Relaxed surfaces of ZnBe31O32 (P-43m)

Miller indices refer to the conventional cell with roughly a = 7.7 Å. A slab's termination, or an adsorbate's site, needn't be the most stable one. Unless it was free, the lattice is the bulk crystal's, which may come from another functional.

A (110) slab (62 Be, 64 O and 2 Zn atoms), relaxed in r2SCAN with the first 64 atoms held:
128
Lattice="7.6431 0 0 0 10.8089 0 0 0 23.6311" pbc="T T F"
Zn 0 0 9.725
Be 3.822 0 9.725
O 2.866 1.352 9.725
O 6.56 1.532 9.725
Be 3.817 2.711 9.725
Be 7.628 2.755 9.725
O 2.868 4.055 9.725
O 6.681 4.085 9.725
Be 0 5.404 9.725
Be 3.822 5.404 9.725
O 6.681 6.724 9.725
O 2.868 6.754 9.725
Be 3.817 8.098 9.725
Be 7.628 8.054 9.725
O 6.56 9.277 9.725
O 2.866 9.457 9.725
O 0.962 5.404 11.044
O 4.777 0 11.077
Be 1.948 1.367 11.112
Be 5.695 1.388 11.091
O 0.956 2.703 11.075
O 4.755 2.723 11.087
Be 1.917 4.055 11.068
Be 5.726 4.061 11.074
O 4.776 5.404 11.074
Be 5.726 6.748 11.074
Be 1.917 6.754 11.068
O 0.956 8.106 11.075
O 4.755 8.086 11.087
Be 1.948 9.442 11.112
Be 5.695 9.421 11.091
O 1.083 0 11.257
Be 3.826 0 12.436
O 2.889 1.362 12.447
O 6.687 1.351 12.427
Be 0 2.702 12.427
Be 3.822 2.702 12.427
O 2.889 4.042 12.406
O 6.687 4.054 12.426
Be 0.015 5.404 12.374
Be 3.826 5.404 12.418
O 2.889 6.767 12.406
O 6.687 6.755 12.426
Be 0 8.107 12.427
Be 3.822 8.107 12.427
O 2.889 9.447 12.447
O 6.687 9.458 12.427
Be 0.015 0 12.479
O 1.083 5.404 13.597
Be 1.948 4.038 13.741
Be 1.948 6.771 13.741
O 0.962 0 13.809
O 4.776 0 13.78
Be 1.917 1.35 13.786
Be 5.726 1.343 13.779
O 0.956 2.702 13.778
O 4.755 2.682 13.767
Be 5.695 4.017 13.762
O 4.777 5.404 13.777
Be 5.695 6.792 13.762
O 0.956 8.107 13.778
O 4.755 8.127 13.767
Be 1.917 9.459 13.786
Be 5.726 9.466 13.779
O 2.992 1.37 7.023
O 2.992 9.439 7.023
O 6.729 1.355 7.076
O 2.91 4.063 7.056
O 6.744 4.055 7.074
O 2.91 6.746 7.056
O 6.744 6.754 7.074
O 6.729 9.454 7.076
Be 3.659 0 7.215
Be 7.445 0 7.17
Be 3.643 2.732 7.215
Be 7.44 2.702 7.249
Be 3.616 5.404 7.239
Be 7.449 5.404 7.246
Be 3.643 8.077 7.215
Be 7.44 8.107 7.249
O 1.087 0 8.117
Be 1.946 1.366 8.26
Be 5.683 1.387 8.318
O 4.763 2.735 8.347
Be 1.902 4.056 8.325
Be 5.716 4.066 8.331
Be 5.716 6.743 8.331
Be 1.902 6.753 8.325
O 4.763 8.074 8.347
Be 1.946 9.443 8.26
Be 5.683 9.422 8.318
O 4.788 0 8.367
O 0.968 2.697 8.351
O 0.965 5.404 8.355
O 4.775 5.404 8.353
O 0.968 8.112 8.351
O 2.866 1.342 15.142
O 2.89 4.045 15.119
O 2.89 6.764 15.119
O 2.866 9.467 15.142
Be 3.803 0 15.172
Be 7.631 0 15.197
O 6.685 1.33 15.161
Be 3.797 2.68 15.155
Be 7.632 2.666 15.18
O 6.59 3.901 15.156
Be 3.815 5.404 15.151
O 6.59 6.908 15.156
Be 3.797 8.129 15.155
Be 7.632 8.143 15.18
O 6.685 9.479 15.161
Zn 0.084 5.404 15.311
Be 1.72 1.346 16.268
Be 5.511 1.344 16.267
Be 5.463 4.012 16.27
Be 5.463 6.797 16.27
Be 1.72 9.463 16.268
Be 5.511 9.465 16.267
O 4.81 0 16.438
O 1.036 2.71 16.434
Be 1.851 4.02 16.351
O 4.834 5.404 16.428
Be 1.851 6.789 16.351
O 1.036 8.099 16.434
O 1.016 0 16.456
O 4.763 2.67 16.458
O 4.763 8.139 16.458
O 1.349 5.404 16.761

A (110) slab (62 Be, 64 O and 2 Zn atoms), relaxed in r2SCAN with the first 64 atoms held:
128
Lattice="7.6431 0 0 0 10.8089 0 0 0 23.4294" pbc="T T F"
O 1.083 0 9.523
O 4.777 0 9.703
Be 1.948 1.367 9.667
Be 5.695 1.388 9.688
O 0.956 2.703 9.704
O 4.755 2.723 9.693
Be 1.917 4.055 9.712
Be 5.726 4.061 9.705
O 0.962 5.404 9.735
O 4.776 5.404 9.706
Be 5.726 6.748 9.705
Be 1.917 6.754 9.712
O 0.956 8.106 9.704
O 4.755 8.086 9.693
Be 1.948 9.442 9.667
Be 5.695 9.421 9.688
Zn 0 0 11.055
Be 3.822 0 11.055
O 2.866 1.352 11.055
O 6.56 1.532 11.055
Be 3.817 2.711 11.055
Be 7.628 2.755 11.055
O 2.868 4.055 11.055
O 6.681 4.085 11.055
Be 0 5.404 11.055
Be 3.822 5.404 11.055
O 6.681 6.724 11.055
O 2.868 6.754 11.055
Be 3.817 8.098 11.055
Be 7.628 8.054 11.055
O 6.56 9.277 11.055
O 2.866 9.457 11.055
O 4.777 0 12.407
Be 1.948 1.367 12.443
Be 5.695 1.388 12.422
O 0.956 2.703 12.406
O 4.755 2.723 12.417
Be 1.917 4.055 12.398
Be 5.726 4.061 12.405
O 0.962 5.404 12.374
O 4.776 5.404 12.404
Be 5.726 6.748 12.405
Be 1.917 6.754 12.398
O 0.956 8.106 12.406
O 4.755 8.086 12.417
Be 1.948 9.442 12.443
Be 5.695 9.421 12.422
O 1.083 0 12.587
O 2.889 4.042 13.737
Be 0.015 5.404 13.705
Be 3.826 5.404 13.748
O 2.889 6.767 13.737
Be 0.015 0 13.809
Be 3.826 0 13.766
O 2.889 1.362 13.778
O 6.687 1.351 13.758
Be 0 2.702 13.757
Be 3.822 2.702 13.757
O 6.687 4.054 13.757
O 6.687 6.755 13.757
Be 0 8.107 13.757
Be 3.822 8.107 13.757
O 2.889 9.447 13.778
O 6.687 9.458 13.758
O 1.033 0 6.965
O 4.858 0 7.035
O 1.015 2.702 7.049
O 4.857 2.71 7.04
O 1.015 8.107 7.049
O 4.857 8.099 7.04
O 1.005 5.404 7.064
O 4.847 5.404 7.056
Be 1.729 1.352 7.189
Be 5.55 1.355 7.213
Be 1.709 4.055 7.229
Be 5.555 4.058 7.227
Be 1.709 6.754 7.229
Be 5.555 6.751 7.227
Be 1.729 9.457 7.189
Be 5.55 9.454 7.213
Be 0.014 0 8.236
Be 3.824 0 8.285
O 6.705 1.349 8.335
O 2.903 1.366 8.297
Be 3.819 2.717 8.289
Be 7.639 2.7 8.313
O 2.872 4.059 8.334
Be 3.814 5.404 8.309
Be 7.639 5.404 8.332
O 2.872 6.75 8.334
Be 3.819 8.092 8.289
Be 7.639 8.109 8.313
O 2.903 9.443 8.297
O 6.705 9.46 8.335
O 6.703 4.054 8.35
O 6.703 6.755 8.35
O 1.053 5.404 15.005
O 4.774 0 15.121
O 0.96 2.698 15.13
O 4.773 2.692 15.11
Be 1.923 4.049 15.107
O 4.799 5.404 15.133
Be 1.923 6.76 15.107
O 0.96 8.111 15.13
O 4.773 8.117 15.11
O 0.984 0 15.172
Be 5.71 1.34 15.15
Be 1.915 1.352 15.169
Be 5.72 4.032 15.161
Be 5.72 6.777 15.161
Be 1.915 9.457 15.169
Be 5.71 9.469 15.15
Be 7.434 2.625 16.237
Be 3.634 2.704 16.238
Be 3.626 5.404 16.223
Be 3.634 8.105 16.238
Be 7.434 8.184 16.237
Be 3.631 0 16.251
Be 7.459 0 16.25
O 6.724 1.305 16.407
O 2.935 1.355 16.432
O 2.917 4.056 16.402
O 2.917 6.753 16.402
O 2.935 9.454 16.432
O 6.724 9.504 16.407
O 6.611 3.859 16.503
O 6.611 6.95 16.503
Zn 7.589 5.404 16.598
